Relaxed crystal structures

NaBeP (P4/nmm), relaxed in HSE06:
{"group": "P4/nmm", "origin": 2, "cell": {"a": 3.755, "c": 6.672}, "sites": [["Na", "2c", 0.25, 0.25, 0.6479], ["Be", "2a", 0.75, 0.25, 0], ["P", "2c", 0.25, 0.25, 0.1872]]}

NaBeP (P63/mmc), relaxed in HSE06:
{"group": "P6_3/mmc", "cell": {"a": 3.67, "c": 8.783}, "sites": [["Na", "2a", 0, 0, 0], ["Be", "2d", "1/3", "2/3", 0.75], ["P", "2c", "1/3", "2/3", 0.25]]}

AgBeP (P4/nmm), relaxed in r2SCAN+rVV10:
{"group": "P4/nmm", "origin": 2, "cell": {"a": 3.678, "c": 6.413}, "sites": [["Ag", "2c", 0.25, 0.25, 0.5914], ["Be", "2a", 0.75, 0.25, 0], ["P", "2c", 0.25, 0.25, 0.1945]]}

Na2Be4CP2 (I4/mmm), relaxed in r2SCAN+rVV10:
{"group": "I4/mmm", "cell": {"a": 3.482, "c": 18.212}, "sites": [["C", "2a", 0, 0, 0], ["Be", "8g", 0, 0.5, 0.0605], ["P", "4e", 0, 0, 0.3689], ["Na", "4e", 0, 0, 0.1954]]}

CaAgP (P-62m), relaxed in r2SCAN+rVV10:
{"group": "P-62m", "cell": {"a": 6.997, "c": 4.167}, "sites": [["Ca", "3g", 0.5875, 0, 0.5], ["Ag", "3f", 0.2513, 0, 0], ["P", "1b", 0, 0, 0.5], ["P", "2c", "1/3", "2/3", 0]]}

NaBeP (Pnma), relaxed in r2SCAN+rVV10:
{"group": "Pnma", "cell": {"a": 6.834, "b": 3.853, "c": 6.65}, "sites": [["Na", "4c", -0.0034, 0.25, 0.6705], ["Be", "4c", 0.1452, 0.25, 0.0743], ["P", "4c", 0.8072, 0.25, 0.1045]]}
